Relaxed point defects in SrGaMgLiSe4 (I-4)

Each is one defect in a periodic cell, named by the atoms that it adds and removes. Nearby atoms may have rearranged, and its site needn't be the most stable one. Unless it was free, the lattice is the bulk crystal's, which may come from another functional.

As in place of one Se atom (AsGa6Li6Mg6Se23Sr6, charge +1), relaxed in r2SCAN:
48
Lattice="-6.9115 0 8.3178 -6.9115 0 -8.3178 -3.4557 -10.3672 -4.1589" pbc="T T T"
As -9.969 -8.696 -10.255
Ga -10.505 -10.276 -8.455
Se -8.997 -5.016 -7.297
Se -11.742 -8.973 -6.862
Mg -6.858 -10.35 -6.294
Mg -7.018 -3.538 -6.249
Li -10.284 -6.972 -6.131
Se -12.366 -5.566 -5.5
Se -5.498 -5.513 -5.485
Se -8.172 -8.338 -5.4
Se -8.442 -1.647 -5.285
Sr -3.484 -3.413 -4.191
Sr -10.286 -10.346 -4.142
Ga -13.799 -6.951 -4.15
Ga -6.798 -6.898 -4.056
Sr -10.48 -3.557 -4.038
Se -5.44 -1.201 -3.047
Se -8.3 -5.523 -2.792
Se -12.387 -1.423 -2.845
Se -12.485 -8.349 -2.691
Se -5.49 -8.497 -2.555
Li -7.01 -3.211 -2.304
Mg -10.335 -6.957 -2.057
Mg -10.334 -0.014 -2.147
Li -13.783 -3.443 -2.025
Se -5.033 -4.705 -1.428
Se -2.105 -2.05 -1.37
Se -8.92 -8.976 -1.34
Mg -3.025 -6.193 -1.346
Se -11.711 -4.884 -1.33
Se -8.977 -1.945 -1.135
Ga -3.589 -3.374 -0.055
Sr -13.58 -6.91 0.074
Sr -6.884 -6.92 0.087
Ga -10.376 -3.471 0.071
Se -11.91 -2.099 1.33
Se -11.696 -8.967 1.362
Se -8.97 -4.884 1.386
Se -4.92 -2.102 1.407
Li -10.089 -0.339 1.479
Li -10.291 -6.925 2.221
Mg -6.932 -3.528 2.156
Li -3.459 -0.202 2.171
Se -8.253 -8.359 2.799
Se -8.29 -1.449 2.843
Ga -6.886 -0.014 4.125
Se -8.197 -5.346 5.366
Sr -6.897 -0.088 8.054

As in place of one Se atom (AsGa6Li6Mg6Se23Sr6, charge +3), loosely relaxed in r2SCAN:
48
Lattice="-6.9115 0 8.3178 -6.9115 0 -8.3178 -3.4557 -10.3672 -4.1589" pbc="T T T"
As -10.376 -8.414 -9.151
Se -11.746 -8.821 -7.131
Se -8.825 -4.956 -7.011
Mg -6.741 -10.346 -6.189
Li -10.346 -6.828 -6.173
Mg -6.895 -3.525 -6.154
Se -8.231 -8.351 -5.453
Se -12.453 -5.523 -5.47
Se -5.31 -5.543 -5.207
Se -8.417 -1.667 -5.217
Ga -7.176 -6.648 -4.277
Ga -13.832 -6.978 -4.173
Ga -6.828 -0.32 -4.207
Sr -10.495 -3.621 -4.1
Mg -3.989 -6.307 -2.923
Se -12.4 -1.498 -2.901
Se -12.431 -8.353 -2.78
Se -5.053 -8.607 -2.666
Se -8.365 -5.466 -2.679
Se -5.394 -1.316 -2.696
Mg -10.343 -0.086 -2.371
Li -13.86 -3.594 -2.161
Mg -10.402 -6.958 -1.964
Li -7.009 -3.268 -2.031
Se -2.01 -2.113 -1.364
Se -8.831 -8.919 -1.303
Se -5.002 -4.73 -1.259
Se -11.775 -4.86 -1.243
Se -8.989 -1.817 -1.052
Sr -13.864 -6.976 -0.194
Ga -10.289 -10.342 -0.034
Ga -3.389 -3.516 0.027
Sr -6.979 -6.745 0.131
Ga -10.425 -3.398 0.11
Sr -6.689 -0.016 0.209
Li -9.912 -0.383 1.191
Se -11.717 -8.926 1.287
Se -4.736 -2.122 1.423
Se -9.001 -4.78 1.451
Se -11.873 -2.001 1.482
Li -10.248 -6.977 1.983
Mg -6.855 -3.441 2.079
Li -3.379 -0.135 2.178
Se -8.199 -8.428 2.742
Se -8.196 -1.373 2.774
Sr -10.238 -3.18 4.143
Se -8.43 -5.683 5.498
Sr -6.765 -0.178 7.977

As in place of one Se atom (AsGa6Li6Mg6Se23Sr6, charge +2, atomic moments summing to 0.5 μB), relaxed in r2SCAN:
48
Lattice="-6.9115 0 8.3178 -6.9115 0 -8.3178 -3.4557 -10.3672 -4.1589" pbc="T T T"
As -8.29 -9.313 -9.692
Ga -10.284 -10.253 -8.51
Sr -6.743 -6.77 -7.894
Se -11.692 -8.571 -7.44
Se -9.047 -4.867 -6.907
Mg -13.651 -10.222 -6.54
Mg -6.85 -10.356 -6.33
Mg -7.038 -3.405 -6.205
Li -10.493 -6.833 -5.916
Se -8.281 -8.292 -5.543
Se -8.356 -1.327 -5.482
Se -5.549 -5.368 -5.388
Se -12.699 -5.31 -5.09
Sr -10.381 -3.408 -4.167
Sr -3.599 -3.275 -4.206
Ga -13.801 -7.177 -4.139
Ga -6.929 -6.884 -4.129
Se -12.129 -8.436 -3.103
Se -5.483 -8.432 -3.02
Se -8.366 -5.464 -2.81
Se -5.562 -1.27 -2.824
Li -13.658 -3.34 -2.309
Li -6.918 -10.312 -2.093
Se -15.445 -7.008 -2.105
Mg -10.402 -6.857 -2.111
Li -7.009 -3.347 -2.104
Se -2.065 -2.216 -1.506
Se -8.94 -8.884 -1.378
Mg -4.076 -7.169 -1.376
Se -11.836 -4.835 -1.312
Se -4.995 -4.808 -1.34
Se -8.975 -1.829 -1.18
Ga -10.314 -10.3 -0.044
Sr -7.231 -6.705 0.024
Ga -3.478 -3.5 -0.02
Ga -10.457 -3.371 0.006
Sr -6.621 -0.041 0.028
Se -11.905 -1.979 1.344
Li -9.888 -0.335 1.269
Se -11.698 -8.948 1.375
Se -9.077 -4.731 1.43
Se -4.807 -2.089 1.389
Mg -6.96 -3.368 2.049
Li -10.411 -6.853 2.286
Se -8.269 -8.33 2.678
Se -8.288 -1.392 2.894
Se -5.375 -1.301 5.422
Sr -6.953 -0.074 8.056

As in place of one Se atom (AsGa15Li15Mg15Se59Sr15, charge -1), relaxed in r2SCAN:
120
Lattice="13.823 6.9115 0 -6.9115 13.823 0 3.4557 10.3672 12.4767" pbc="T T T"
Ga -3.455 10.358 0.013
Ga 10.358 10.368 0.017
Sr 6.919 13.837 0.005
Ga 3.475 17.294 0
Sr 6.978 20.806 0.168
Se 2.059 4.907 1.277
Se -2.022 8.952 1.329
Se 4.883 8.975 1.33
Se 2.04 11.77 1.335
Se 8.935 11.788 1.332
Se -1.988 15.894 1.275
Se 4.879 15.871 1.331
Se 2.039 18.685 1.332
Se 11.764 8.999 1.371
Se -4.854 11.741 1.367
Mg 0.067 3.431 2.14
Li 3.463 6.922 2.074
Li 10.389 6.908 2.105
Mg 0.001 10.368 2.083
Mg 6.922 10.37 2.091
Li 3.46 13.824 2.084
Li 10.374 13.824 2.101
Li -3.443 13.855 2.081
Mg 0.009 17.284 2.069
Mg 6.897 17.298 2.107
Se 5.512 5.492 2.819
Se 1.413 8.349 2.844
Se 8.319 8.335 2.841
Se -1.393 12.406 2.825
Se 5.508 12.396 2.844
Se 12.44 12.404 2.824
As -5.421 15.263 2.8
Se 1.412 15.252 2.83
Se 8.309 15.251 2.842
Se 5.494 19.29 2.888
Sr -3.482 17.252 4.135
Ga 6.995 20.811 4.093
Ga 0.001 6.917 4.164
Ga 6.909 6.908 4.159
Sr 10.41 10.345 4.168
Sr 3.458 10.372 4.175
Ga 0.003 13.832 4.159
Ga 6.92 13.818 4.171
Sr 3.464 17.287 4.172
Sr 10.344 17.307 4.18
Se 1.425 5.525 5.505
Se 5.488 8.314 5.494
Se 1.425 12.418 5.488
Se 8.342 12.41 5.499
Se -1.415 15.225 5.499
Se 5.49 15.214 5.505
Se 12.398 15.234 5.493
Se 1.413 19.33 5.5
Se 8.289 19.306 5.532
Se 5.474 22.099 5.519
Mg 10.325 20.738 6.141
Mg 3.458 6.911 6.244
Li 6.911 10.365 6.249
Mg 10.377 13.816 6.244
Li -0.008 17.279 6.242
Mg 3.452 20.729 6.241
Li 6.918 24.155 6.15
Li -0.006 10.373 6.252
Mg 3.451 13.819 6.253
Li 6.905 17.263 6.257
Se 2.056 8.946 7.004
Se 4.86 11.791 6.998
Se 11.788 11.787 6.985
Se 8.973 15.842 7.002
Se 2.043 15.85 7
Se -2.046 18.711 7.008
Se 4.845 18.689 6.987
Se 11.758 18.719 6.977
Se 2.045 22.764 7.004
Se 8.969 22.774 6.997
Ga 3.456 10.372 8.341
Sr -0.02 13.826 8.319
Sr 6.918 13.819 8.336
Sr 13.835 13.828 8.327
Ga 3.452 17.278 8.322
Ga 10.372 17.289 8.315
Sr 0 20.738 8.333
Sr 6.918 20.731 8.263
Ga 3.469 24.186 8.312
Ga 10.367 24.191 8.322
Se 8.962 11.769 9.644
Se 11.813 15.892 9.646
Se 8.943 18.684 9.65
Se 2.031 11.787 9.65
Se 4.873 15.877 9.655
Se 2.032 18.681 9.654
Se -2.026 22.794 9.658
Se 4.885 22.788 9.655
Se 11.792 22.794 9.66
Se 8.957 25.606 9.661
Li 3.453 13.83 10.416
Li 10.38 13.832 10.393
Mg 0.001 17.279 10.401
Mg 6.91 17.282 10.405
Mg 13.842 17.289 10.431
Li 3.454 20.739 10.393
Li 10.365 20.739 10.384
Mg 0.01 24.196 10.401
Mg 6.92 24.197 10.387
Li 10.373 27.663 10.428
Se 5.529 12.418 11.099
Se 8.329 15.258 11.116
Se -1.399 19.31 11.144
Se 5.507 19.317 11.143
Se 12.411 19.319 11.145
Se 5.524 26.234 11.141
Se 1.392 15.249 11.152
Se 1.404 22.159 11.159
Se 8.324 22.171 11.151
Se 8.343 29.1 11.185
Ga 6.918 13.835 12.453
Sr 3.457 17.271 12.474
Sr 10.37 17.282 12.474
Ga 6.916 20.741 12.467
Sr 3.471 24.198 12.461

As in place of one Se atom (AsGa15Li15Mg15Se59Sr15, atomic moments summing to 0.5 μB), relaxed in r2SCAN:
120
Lattice="13.823 6.9115 0 -6.9115 13.823 0 3.4557 10.3672 12.4767" pbc="T T T"
Ga 3.462 3.464 0.016
Sr -0.004 6.908 0.004
Ga -3.468 10.395 0.02
Se 2.053 4.889 1.329
Se -2.049 8.977 1.342
Se 4.886 8.975 1.317
Se 11.842 8.968 1.328
Se -4.894 11.822 1.348
Se 2.035 11.77 1.324
Se 8.962 11.766 1.324
Se -2.008 15.892 1.332
Se 4.881 15.874 1.308
Se 2.042 18.692 1.306
Li 3.465 6.934 2.067
Li 10.372 6.932 2.064
Mg 0 10.366 2.075
Mg 6.924 10.37 2.069
Li 3.462 13.822 2.068
Li 10.364 13.828 2.083
Mg 0.025 17.287 2.063
Mg 6.911 17.278 2.077
Mg 0.046 3.472 2.165
Li -3.39 13.85 2.161
Se 5.54 5.521 2.787
Se 1.403 8.344 2.825
Se 8.331 8.348 2.83
Se -1.392 12.394 2.841
Se 5.512 12.396 2.813
Se 12.419 12.41 2.826
Se 1.414 15.245 2.821
Se 8.309 15.25 2.826
Se 5.479 19.289 2.795
As -5.43 15.285 3.066
Sr 3.458 10.375 4.148
Ga 6.885 20.68 4.142
Ga 0.001 6.922 4.156
Ga 6.926 6.927 4.154
Sr 10.378 10.359 4.167
Ga 0.012 13.83 4.16
Ga 6.909 13.818 4.151
Sr 3.452 17.276 4.169
Sr 10.353 17.273 4.175
Sr -3.362 17.36 4.16
Se 1.423 5.519 5.49
Se 5.487 8.319 5.482
Se 1.425 12.418 5.493
Se 8.331 12.415 5.481
Se -1.412 15.226 5.497
Se 5.482 15.215 5.485
Se 12.394 15.222 5.493
Se 1.412 19.328 5.489
Se 8.277 19.269 5.532
Se 5.465 22.096 5.502
Mg 10.326 20.732 6.127
Mg 3.452 6.927 6.244
Li -0.023 10.376 6.23
Li 6.907 10.37 6.238
Mg 10.365 13.81 6.235
Li 6.904 24.176 6.174
Mg 3.45 13.82 6.251
Li 6.883 17.238 6.281
Li 0.001 17.278 6.252
Mg 3.436 20.722 6.258
Se 8.956 22.766 6.94
Se 2.048 8.957 6.976
Se 4.86 11.793 6.995
Se 11.764 11.777 6.98
Se 2.044 15.849 6.993
Se 8.959 15.835 6.986
Se -2.053 18.711 6.982
Se 4.838 18.684 6.995
Se 11.738 18.714 6.961
Se 2.035 22.764 6.994
Ga 3.45 10.37 8.313
Sr -0.024 13.829 8.304
Sr 6.917 13.82 8.323
Sr 13.815 13.82 8.298
Ga 3.442 17.267 8.33
Ga 10.351 17.285 8.3
Sr 0.001 20.741 8.328
Sr 6.908 20.725 8.292
Ga 3.448 24.182 8.317
Ga 10.357 24.183 8.291
Se 2.022 11.769 9.644
Se 8.934 11.769 9.643
Se 11.783 15.878 9.621
Se 4.868 22.781 9.649
Se 11.78 22.799 9.642
Se 8.933 25.583 9.623
Se 4.874 15.864 9.654
Se 2.024 18.682 9.659
Se 8.936 18.672 9.653
Se -2.044 22.786 9.651
Li 3.453 13.813 10.426
Li 10.361 13.824 10.382
Mg -0.013 17.289 10.41
Mg 6.903 17.273 10.405
Mg 13.805 17.274 10.364
Li 3.448 20.734 10.404
Li 10.367 20.73 10.381
Mg -0.01 24.194 10.413
Mg 6.902 24.186 10.383
Li 10.356 27.632 10.371
Se 8.307 15.236 11.129
Se 1.396 15.253 11.132
Se 5.501 19.307 11.143
Se 12.429 19.309 11.146
Se 8.312 22.16 11.13
Se 5.497 26.218 11.131
Se 8.288 29.047 11.095
Se 5.491 12.376 11.214
Se -1.414 19.331 11.165
Se 1.394 22.164 11.152
Sr 17.217 17.229 12.393
Sr 10.365 17.281 12.45
Ga 6.911 20.736 12.461
Ga 13.85 20.728 12.475
Sr 3.459 24.197 12.472
Sr 10.37 24.189 12.472
Ga 6.903 27.636 12.46
